Relaxed point defects in LaTaO4 (P21/c)

Each is one defect in a periodic cell, named by the atoms that it adds and removes. Nearby atoms may have rearranged, and its site needn't be the most stable one. Unless it was free, the lattice is the bulk crystal's, which may come from another functional.

Zr in place of one La atom (La7O32Ta8Zr, charge +2, atomic moments summing to 0.9 μB), loosely relaxed in r2SCAN:
48
Lattice="7.6702 -5.5756 -0.0109 -7.6702 -5.5756 0.0109 1.536 -5.5756 -7.6692" pbc="T T T"
O -1.127 -9.267 -7.294
O 6.563 -9.273 -7.259
La 0.204 -7.088 -6.951
La 0.194 -12.666 -6.925
O 2.528 -11.303 -6.622
O -5.112 -11.136 -6.488
O 2.184 -8.272 -6.363
Ta 3.773 -7.055 -6.214
Ta 3.854 -12.584 -6.132
O -2.225 -11.627 -6.089
O 2.292 -14.042 -6.014
O 5.518 -11.614 -6.026
O -3.239 -8.855 -5.508
Ta -1.472 -9.851 -5.373
O 4.532 -8.75 -5.392
Ta 6.186 -9.771 -5.336
O 0.098 -10.995 -5.154
O 0.254 -5.351 -5.115
O -0.378 -8.347 -4.925
O 7.355 -8.33 -4.913
La 2.129 -9.88 -4.567
Zr 2.036 -4.617 -4.543
O 3.484 -11.998 -4.245
O 3.328 -6.303 -4.241
O -1.877 -10.159 -3.444
O -1.813 -4.645 -3.439
La -0.704 -12.385 -3.116
La -0.579 -6.881 -3.059
O -5.549 -8.578 -3.032
O 1.797 -8.29 -2.805
O 1.43 -5.597 -2.679
O 1.404 -11.395 -2.596
Ta -4.648 -6.977 -2.413
O 4.638 -7.909 -2.286
Ta 3.016 -6.888 -2.291
O -2.92 -7.859 -2.13
O -3.913 -5.147 -1.682
Ta -2.261 -9.658 -1.486
O 3.786 -5.168 -1.548
Ta -2.278 -4.123 -1.528
O -0.658 -2.856 -1.338
O -0.597 -8.456 -1.196
O 6.655 -5.491 -1.063
O -1.039 -5.505 -1.039
La 1.33 -9.752 -0.792
La 1.255 -4.085 -0.808
O -5.178 -7.411 -0.448
O 2.528 -7.42 -0.403

Zr in place of one La atom (La19O80Ta20Zr, charge +1), relaxed in r2SCAN:
120
Lattice="6.1342 -5.5756 7.6583 -9.2062 0 7.6801 -7.6702 -11.1511 0.0109" pbc="T T T"
O -2.65 -3.695 0.414
La -1.358 -1.529 0.758
O -6.627 -11.116 1.184
O -7.041 -8.443 1.605
Ta -5.426 -7.133 1.587
O -3.792 -6.055 1.604
O -4.696 -3.263 2.242
O -4.623 -8.844 2.26
Ta -3.034 -4.293 2.332
O -1.435 -5.506 2.53
O -8.942 -10.915 2.552
O -1.826 -2.852 2.787
Zr -7.168 -10.109 3.054
La 0.54 -4.313 3.079
O -5.843 -11.819 3.436
O -5.747 -6.441 3.452
O -11.072 -10.254 4.243
O -3.386 -4.656 4.243
O -3.349 -10.242 4.27
O -7.105 -8.558 4.606
La -2.115 -6.872 4.605
La -9.921 -6.792 4.572
La -2.103 -1.282 4.57
O 0.296 -2.672 4.837
O 0.283 -8.324 4.927
O -7.382 -2.76 4.907
O -7.77 -11.16 4.964
O -7.814 -5.826 5.139
O -0.134 -5.663 5.125
Ta -6.187 -6.987 5.291
Ta 1.468 -6.876 5.334
Ta -6.198 -1.295 5.331
O -4.533 -13.458 5.381
Ta -6.158 -12.422 5.36
O -4.455 -7.884 5.495
O -4.558 -2.334 5.481
O -5.46 -5.158 6.018
O 2.205 -5.097 6.047
O -13.116 -10.697 6.082
O -5.452 -10.691 6.121
Ta -3.796 -15.244 6.17
Ta -11.442 -9.684 6.173
Ta -3.765 -9.69 6.178
Ta -3.828 -4.122 6.158
O -9.827 -8.461 6.313
O -2.198 -14.03 6.438
O -2.149 -8.491 6.414
O -2.204 -2.875 6.36
O -10.21 -11.104 6.609
O -10.269 -5.499 6.641
O -2.598 -5.516 6.646
O -2.602 -11.128 6.666
La -7.878 -9.665 6.856
La -7.899 -4.099 6.904
La -0.225 -4.028 6.902
La -0.186 -9.667 6.971
O -6.633 -12.946 7.244
O -6.645 -7.513 7.206
O 1.113 -7.425 7.288
O -6.656 -1.784 7.299
O -4.199 -14.858 8.075
O -11.772 -9.327 8.091
O -4.159 -9.268 8.091
O -4.221 -3.697 8.071
La -10.577 -12.666 8.415
La -10.542 -7.111 8.415
La -2.871 -7.107 8.417
La -2.817 -12.694 8.5
O -0.566 -11.331 8.739
O -8.148 -11.157 8.731
O -8.17 -5.63 8.707
O -0.441 -5.609 8.715
O -8.572 -8.28 8.94
O -8.577 -13.817 8.958
O -0.872 -8.267 8.992
O -8.561 -2.658 9.004
Ta -6.976 -7.074 9.147
Ta -14.614 -12.623 9.205
Ta -6.99 -12.59 9.199
Ta 0.731 -7.058 9.179
O -5.334 -6.017 9.244
O -12.935 -11.631 9.304
O -5.305 -11.613 9.316
O 2.468 -6.091 9.373
O -6.266 -14.415 9.883
O -6.24 -8.814 9.894
Ta -4.619 -15.38 9.999
Ta -12.185 -9.869 10.035
Ta -4.566 -9.818 9.983
Ta -4.569 -4.265 9.994
O -6.23 -3.173 9.976
O -10.592 -11.088 10.248
O -2.975 -11.03 10.245
O -2.983 -5.479 10.197
O -11.027 -14.002 10.46
O -3.493 -13.929 10.488
O -10.98 -8.439 10.482
O -3.373 -8.395 10.471
La -8.677 -15.439 10.755
La -8.644 -9.855 10.775
La -0.96 -9.913 10.773
O -7.379 -12.102 11.13
O -7.385 -6.528 11.092
O 0.311 -6.48 11.107
O -4.975 -10.19 11.915
O -4.932 -4.653 11.916
La -11.298 -12.44 12.289
La -3.662 -6.85 12.262
O -8.962 -13.899 12.58
O -9.332 -11.25 12.844
O -1.678 -5.664 12.793
Ta -7.763 -12.48 13.059
O -6.056 -7.876 13.135
O -6.083 -13.486 13.167
O -6.994 -10.722 13.774
Ta -5.352 -9.655 13.844
O -3.727 -8.449 14.076
O -4.137 -5.514 14.315
La -9.432 -15.259 14.627
O -8.208 -13.081 14.984

Zr in place of one La atom (La7O32Ta8Zr, charge +2, atomic moments summing to 0.9 μB), loosely relaxed in HSE06:
48
Lattice="7.6702 -5.5756 -0.0109 -7.6702 -5.5756 0.0109 1.536 -5.5756 -7.6692" pbc="T T T"
O -1.119 -9.267 -7.297
O 6.577 -9.269 -7.255
La 0.175 -12.656 -6.93
La 0.214 -7.093 -6.941
O 2.546 -11.302 -6.624
O -5.108 -11.143 -6.476
O 2.187 -8.275 -6.358
Ta 3.773 -7.057 -6.222
Ta 3.881 -12.571 -6.139
O -2.243 -11.614 -6.089
O 2.324 -14.067 -6.001
O 5.518 -11.592 -6.032
O -3.263 -8.84 -5.543
Ta -1.49 -9.835 -5.37
O 4.542 -8.746 -5.405
Ta 6.195 -9.752 -5.326
O 0.076 -10.978 -5.167
O 0.268 -5.338 -5.102
O -0.407 -8.332 -4.926
O 7.342 -8.309 -4.917
La 2.121 -9.9 -4.58
Zr 2.054 -4.647 -4.526
O 3.48 -12.009 -4.249
O 3.316 -6.329 -4.235
O -1.877 -10.148 -3.442
O -1.798 -4.635 -3.44
La -0.71 -12.369 -3.111
O -5.542 -8.587 -3.026
La -0.577 -6.88 -3.049
O 1.808 -8.309 -2.804
O 1.436 -5.609 -2.677
O 1.403 -11.399 -2.591
Ta -4.652 -6.983 -2.424
O 4.633 -7.915 -2.282
Ta 3.016 -6.903 -2.288
O -2.931 -7.865 -2.12
O -3.9 -5.157 -1.693
O 3.802 -5.184 -1.555
Ta -2.262 -9.66 -1.479
Ta -2.283 -4.12 -1.526
O -0.665 -2.857 -1.339
O -0.603 -8.456 -1.195
O 6.648 -5.49 -1.064
O -1.049 -5.503 -1.04
La 1.329 -9.747 -0.784
La 1.251 -4.075 -0.817
O -5.182 -7.411 -0.45
O 2.53 -7.421 -0.406

Zr in place of one La atom (La7O32Ta8Zr, charge +1), loosely relaxed in HSE06:
48
Lattice="7.6702 -5.5756 -0.0109 -7.6702 -5.5756 0.0109 1.536 -5.5756 -7.6692" pbc="T T T"
O -1.066 -9.295 -7.291
O 6.573 -9.281 -7.255
La 0.281 -12.716 -6.857
La 0.175 -7.109 -6.942
O 2.558 -11.257 -6.632
O -5.083 -11.094 -6.493
O 2.183 -8.232 -6.381
Ta 3.778 -7.034 -6.218
O 2.21 -13.975 -6.072
Ta 3.789 -12.661 -6.12
O -2.245 -11.599 -6.056
O 5.476 -11.616 -6.005
O -3.048 -8.767 -5.463
Ta -1.464 -9.837 -5.356
O 4.514 -8.744 -5.416
Ta 6.136 -9.797 -5.342
O 0.113 -11.059 -5.124
O 0.254 -5.346 -5.137
O -0.253 -8.408 -4.903
O 7.283 -8.364 -4.869
La 2.069 -9.88 -4.606
Zr 2.015 -4.547 -4.62
O 3.292 -6.286 -4.254
O 3.431 -12.001 -4.246
O -1.836 -10.172 -3.419
O -1.825 -4.678 -3.441
La -0.689 -12.375 -3.108
La -0.567 -6.887 -3.072
O -5.565 -8.557 -3.042
O 1.814 -8.285 -2.805
O 1.422 -5.584 -2.698
O 1.403 -11.382 -2.554
Ta -4.653 -6.966 -2.419
O 4.623 -7.912 -2.277
Ta 3.015 -6.875 -2.313
O -2.949 -7.88 -2.139
O -3.901 -5.154 -1.672
O 3.783 -5.165 -1.562
Ta -2.26 -9.661 -1.481
Ta -2.261 -4.149 -1.527
O -0.66 -2.881 -1.351
O -0.61 -8.475 -1.238
O -1.04 -5.534 -1.053
O 6.621 -5.511 -1.04
La 1.331 -9.705 -0.778
La 1.268 -4.093 -0.811
O -5.171 -7.406 -0.441
O 2.516 -7.416 -0.41

Zr in place of one La atom (La7O32Ta8Zr, atomic moments summing to 0.8 μB), loosely relaxed in HSE06:
48
Lattice="7.6702 -5.5756 -0.0109 -7.6702 -5.5756 0.0109 1.536 -5.5756 -7.6692" pbc="T T T"
O -1.074 -9.283 -7.295
O 6.632 -9.308 -7.268
La 0.252 -12.726 -6.863
La 0.155 -7.092 -6.941
O 2.583 -11.248 -6.648
O -5.125 -11.026 -6.485
O 2.141 -8.19 -6.372
O 2.178 -13.941 -6.061
Ta 3.771 -12.667 -6.074
O -2.219 -11.624 -6.051
Ta 3.751 -7.003 -6.135
O 5.501 -11.665 -6.01
O 4.501 -8.869 -5.537
O -3.089 -8.819 -5.476
Ta -1.463 -9.839 -5.376
Ta 6.117 -9.825 -5.365
O 0.133 -11.041 -5.149
O 0.264 -5.374 -5.096
O -0.303 -8.388 -4.898
O 7.244 -8.367 -4.875
La 2.111 -9.889 -4.604
Zr 2.007 -4.532 -4.624
O 3.442 -12.007 -4.257
O 3.285 -6.245 -4.226
O -1.828 -10.187 -3.428
O -1.832 -4.684 -3.431
La -0.665 -12.377 -3.123
La -0.558 -6.87 -3.067
O -5.583 -8.543 -3.047
O 1.822 -8.274 -2.829
O 1.407 -11.355 -2.598
O 1.423 -5.586 -2.638
O 4.628 -7.897 -2.288
Ta -4.669 -6.983 -2.344
Ta 3.004 -6.868 -2.271
O -2.927 -7.877 -2.145
O -3.913 -5.132 -1.672
Ta -2.231 -9.663 -1.499
O 3.798 -5.155 -1.542
Ta -2.253 -4.146 -1.545
O -0.653 -2.889 -1.357
O -0.583 -8.481 -1.253
O 6.641 -5.528 -1.061
O -1.072 -5.547 -1.034
La 1.357 -9.726 -0.768
La 1.317 -4.044 -0.777
O -5.196 -7.407 -0.509
O 2.521 -7.445 -0.408
